Relaxed crystal structures

V3Se4S2 (P-6m2), relaxed in r2SCAN+rVV10:
{"group": "P-6m2", "cell": {"a": 3.28, "c": 19.421}, "sites": [["V", "1a", 0, 0, 0], ["V", "2h", "1/3", "2/3", 0.3202], ["Se", "2g", 0, 0, 0.2381], ["Se", "2g", 0, 0, 0.4024], ["S", "2h", "1/3", "2/3", 0.075]]}

CuFeSeS (I212121), relaxed in r2SCAN+rVV10:
{"group": "I2_12_12_1", "cell": {"a": 5.368, "b": 5.391, "c": 10.621}, "sites": [["Cu", "4c", 0, 0.25, 0.3629], ["Fe", "4c", 0, 0.25, 0.8662], ["S", "4a", 0.2544, 0, 0.25], ["Se", "4b", 0.25, 0.4978, 0]]}

KFeSeS (Cc), relaxed in r2SCAN+rVV10:
{"group": "Cc", "cell": {"a": 7.14, "b": 11.385, "c": 5.516, "beta": 113.91}, "sites": [["K", "4a", 0, 0.361, 0.25], ["Fe", "4a", 0.0099, 0.9963, 0.2673], ["S", "4a", 0.2017, 0.106, 0.1237], ["Se", "4a", 0.8021, 0.881, 0.9024]]}

LiFeSeS (I212121), relaxed in r2SCAN+rVV10:
{"group": "I2_12_12_1", "cell": {"a": 5.692, "b": 5.626, "c": 10.468}, "sites": [["Li", "4c", 0, 0.25, 0.3615], ["Fe", "4c", 0, 0.25, 0.8682], ["S", "4a", 0.2846, 0, 0.25], ["Se", "4b", 0.25, 0.4773, 0]]}

Li9ZnFe10Se12S8 (I-4), relaxed in r2SCAN+rVV10:
{"group": "I-4", "cell": {"a": 12.612, "c": 10.67}, "sites": [["Zn", "2a", 0, 0, 0], ["Li", "8g", 0.397, 0.8002, -0.0154], ["Li", "8g", 0.0878, 0.2048, 0.253], ["Li", "2d", 0, 0.5, 0.75], ["Fe", "2b", 0, 0, 0.5], ["Fe", "2c", 0, 0.5, 0.25], ["Fe", "8g", 0.4039, 0.802, 0.5082], ["Fe", "8g", 0.1018, 0.1943, 0.7418], ["Se", "8g", 0.1561, 0.0467, 0.1253], ["Se", "8g", 0.5582, 0.8442, 0.1194], ["S", "8g", 0.9634, 0.642, 0.13], ["S", "8g", 0.3645, 0.4451, 0.1205], ["Se", "8g", 0.7585, 0.2455, 0.1289]]}

Na9ZnFe10Se12S8 (I-4), relaxed in r2SCAN+rVV10:
{"group": "I-4", "cell": {"a": 13.914, "c": 9.611}, "sites": [["Zn", "2a", 0, 0, 0], ["Na", "8g", 0.3839, 0.8131, 0.9142], ["Na", "8g", 0.093, 0.1922, 0.3241], ["Na", "2d", 0, 0.5, 0.75], ["Fe", "2b", 0, 0, 0.5], ["Fe", "2c", 0, 0.5, 0.25], ["Fe", "8g", 0.3974, 0.7908, 0.518], ["Fe", "8g", 0.0863, 0.2048, 0.7367], ["Se", "8g", 0.1555, 0.0461, 0.1216], ["Se", "8g", 0.5646, 0.8398, 0.0907], ["S", "8g", 0.9951, 0.6582, 0.1702], ["S", "8g", 0.3827, 0.421, 0.1054], ["Se", "8g", 0.7623, 0.2219, 0.1284]]}

Li9ZnFe10Se12S8 (I-4), relaxed in r2SCAN+U+rVV10:
{"group": "I-4", "cell": {"a": 12.682, "c": 10.774}, "sites": [["Zn", "2a", 0, 0, 0], ["Li", "8g", 0.3993, 0.798, 0.9822], ["Li", "8g", 0.0883, 0.2066, 0.2521], ["Li", "2d", 0, 0.5, 0.75], ["Fe", "2b", 0, 0, 0.5], ["Fe", "2c", 0, 0.5, 0.25], ["Fe", "8g", 0.4036, 0.8024, 0.5074], ["Fe", "8g", 0.1036, 0.1936, 0.7429], ["Se", "8g", 0.1545, 0.0476, 0.1248], ["Se", "8g", 0.5569, 0.8446, 0.1212], ["S", "8g", 0.9616, 0.6418, 0.1284], ["S", "8g", 0.3597, 0.4464, 0.1271], ["Se", "8g", 0.7557, 0.2467, 0.1255]]}

Li9Fe10Se12S8 (I-4), relaxed in r2SCAN+rVV10:
{"group": "I-4", "cell": {"a": 12.713, "c": 10.337}, "sites": [["Li", "8g", 0.3949, 0.7962, 0.983], ["Li", "8g", 0.0865, 0.1977, 0.2386], ["Li", "2d", 0, 0.5, 0.75], ["Fe", "2b", 0, 0, 0.5], ["Fe", "2c", 0, 0.5, 0.25], ["Fe", "8g", 0.4042, 0.8037, 0.5062], ["Fe", "8g", 0.0995, 0.1946, 0.7485], ["Se", "8g", 0.1573, 0.0396, 0.1115], ["Se", "8g", 0.5556, 0.842, 0.1214], ["S", "8g", 0.962, 0.6402, 0.1276], ["S", "8g", 0.3665, 0.4451, 0.1248], ["Se", "8g", 0.7589, 0.2505, 0.1322]]}

Li17MgFe18Se20S16 (I-4), relaxed in r2SCAN+rVV10:
{"group": "I-4", "cell": {"a": 17.01, "c": 10.556}, "sites": [["Mg", "2a", 0, 0, 0], ["Li", "8g", 0.325, 0.0003, -0.0017], ["Li", "8g", 0.3327, 0.3345, -0.0161], ["Li", "2c", 0, 0.5, 0.25], ["Li", "8g", -0.0012, 0.177, 0.2538], ["Li", "8g", 0.3336, 0.1648, 0.2677], ["Fe", "2b", 0, 0, 0.5], ["Fe", "8g", 0.3289, -0.0027, 0.5004], ["Fe", "8g", 0.3319, 0.3321, 0.4922], ["Fe", "2d", 0, 0.5, 0.75], ["Fe", "8g", 0.0038, 0.173, 0.748], ["Fe", "8g", 0.332, 0.1667, 0.7567], ["Se", "8g", 0.0933, 0.0859, 0.1315], ["Se", "8g", 0.4222, 0.0836, 0.1241], ["Se", "8g", 0.0937, 0.4159, 0.1233], ["Se", "8g", 0.4222, 0.416, 0.1253], ["Se", "8g", 0.7561, 0.7506, 0.1259], ["S", "8g", 0.4308, 0.7503, 0.1237], ["S", "8g", 0.7606, 0.084, 0.1225], ["S", "8g", 0.7616, 0.4149, 0.1256], ["S", "8g", 0.0948, 0.7506, 0.1252]]}

K7BaFe8Se8S8 (P-4m2), relaxed in r2SCAN+rVV10:
{"group": "P-4m2", "cell": {"a": 7.613, "c": 13.046}, "sites": [["Ba", "1a", 0, 0, 0], ["K", "1b", 0.5, 0.5, 0], ["K", "2g", 0, 0.5, -0.001], ["K", "4i", 0.2509, 0.2509, 0.5], ["Fe", "4j", 0.251, 0, 0.2416], ["Fe", "4k", 0.2486, 0.5, 0.2383], ["S", "8l", 0.2478, 0.2474, 0.1445], ["Se", "2e", 0, 0, 0.3479], ["Se", "2f", 0.5, 0.5, 0.3444], ["Se", "2g", 0, 0.5, 0.3459], ["Se", "2g", 0, 0.5, 0.6514]]}

LiFeSeS (Pna21), relaxed in r2SCAN+rVV10:
{"group": "Pna2_1", "cell": {"a": 6.76, "b": 7.962, "c": 6.295}, "sites": [["Li", "4a", 0.0965, 0.6315, 0.98], ["Fe", "4a", 0.0694, 0.1199, 0.0089], ["S", "4a", 0.0624, 0.1103, 0.3638], ["Se", "4a", 0.0993, 0.6364, 0.3905]]}

Li11MgFe12Se12S12 (C2), relaxed in r2SCAN+rVV10:
{"group": "C2", "cell": {"a": 17.779, "b": 10.568, "c": 11.342, "beta": 108.52}, "sites": [["Mg", "2a", 0, 0.3686, 0], ["Li", "2b", 0, 0.363, 0.5], ["Li", "4c", 0.334, 0.3609, 0.1679], ["Li", "4c", 0.3323, 0.3616, 0.6664], ["Li", "4c", 0.1688, 0.1337, 0.0849], ["Li", "4c", 0.1663, 0.1379, 0.5838], ["Li", "4c", 0.499, 0.1435, 0.2518], ["Fe", "2a", 0, 0.8682, 0], ["Fe", "2b", 0, 0.8688, 0.5], ["Fe", "4c", 0.3334, 0.8697, 0.1662], ["Fe", "4c", 0.3328, 0.8664, 0.6645], ["Fe", "4c", 0.1679, 0.6346, 0.0823], ["Fe", "4c", 0.1665, 0.6318, 0.5836], ["Fe", "4c", 0.5016, 0.6298, 0.2511], ["S", "4c", 0.9169, 0.2478, 0.0972], ["S", "4c", 0.9169, 0.2497, 0.5999], ["S", "4c", 0.2496, 0.2493, 0.2672], ["S", "4c", 0.2486, 0.2508, 0.767], ["S", "4c", 0.5841, 0.2512, 0.435], ["S", "4c", 0.5833, 0.2506, 0.9337], ["Se", "4c", 0.0765, -0.0011, 0.1631], ["Se", "4c", 0.0754, 0, 0.6631], ["Se", "4c", 0.4094, 0.0009, 0.3287], ["Se", "4c", 0.4089, 0.0045, 0.8255], ["Se", "4c", 0.7421, 0.0003, 0.4959], ["Se", "4c", 0.7423, -0.0021, 0.9981]]}

Li11MgFe12Se12S12 (P1), relaxed in r2SCAN+rVV10:
{"group": "P1", "cell": {"a": 9.268, "b": 10.152, "c": 12.192, "alpha": 79.13, "beta": 86.84, "gamma": 64.99}, "sites": [["Mg", "1a", 0.5289, 0.0628, 0.5674], ["Li", "1a", 0.194, 0.7256, 0.9063], ["Li", "1a", 0.8591, 0.3953, 0.237], ["Li", "1a", 0.6575, 0.1236, 0.2452], ["Li", "1a", 0.3195, 0.7793, 0.5839], ["Li", "1a", 0.9851, 0.449, 0.9178], ["Li", "1a", 0.7846, 0.0521, 0.8189], ["Li", "1a", 0.4468, 0.7187, 0.1493], ["Li", "1a", 0.1106, 0.3915, 0.4808], ["Li", "1a", 0.0643, 0.7957, 0.3382], ["Li", "1a", 0.7293, 0.4609, 0.6714], ["Li", "1a", 0.3983, 0.1266, 0.0061], ["Fe", "1a", 0.0044, 0.0529, 0.066], ["Fe", "1a", 0.6719, 0.7195, 0.3998], ["Fe", "1a", 0.3366, 0.3872, 0.734], ["Fe", "1a", 0.8237, 0.773, 0.1065], ["Fe", "1a", 0.4904, 0.444, 0.4367], ["Fe", "1a", 0.1569, 0.1087, 0.7731], ["Fe", "1a", 0.2476, 0.0634, 0.319], ["Fe", "1a", 0.9199, 0.7234, 0.6548], ["Fe", "1a", 0.5831, 0.3936, 0.9856], ["Fe", "1a", 0.9129, 0.1017, 0.5196], ["Fe", "1a", 0.581, 0.7645, 0.8538], ["Fe", "1a", 0.2426, 0.4352, 0.1866], ["S", "1a", 0.8848, 0.9307, 0.178], ["S", "1a", 0.5521, 0.5996, 0.5122], ["S", "1a", 0.2183, 0.264, 0.8465], ["S", "1a", 0.7058, 0.6602, 0.2299], ["S", "1a", 0.3701, 0.3268, 0.5621], ["S", "1a", 0.0444, 0.9909, 0.8966], ["S", "1a", 0.1268, 0.9515, 0.4398], ["S", "1a", 0.7917, 0.6151, 0.7727], ["S", "1a", 0.4555, 0.2864, 0.1045], ["S", "1a", 0.8014, 0.9738, 0.6398], ["S", "1a", 0.4681, 0.6397, 0.9697], ["S", "1a", 0.1318, 0.3084, 0.3041], ["Se", "1a", 0.7251, 0.2591, 0.3777], ["Se", "1a", 0.3919, 0.9259, 0.7069], ["Se", "1a", 0.0552, 0.5929, 0.042], ["Se", "1a", 0.5186, 0.9835, 0.3795], ["Se", "1a", 0.1843, 0.6447, 0.7208], ["Se", "1a", 0.848, 0.3107, 0.0519], ["Se", "1a", 0.9821, 0.2475, 0.6186], ["Se", "1a", 0.648, 0.9125, 0.9514], ["Se", "1a", 0.3101, 0.5828, 0.2836], ["Se", "1a", 0.9239, 0.664, 0.4756], ["Se", "1a", 0.5918, 0.3255, 0.8087], ["Se", "1a", 0.2578, 0.9946, 0.1428]]}
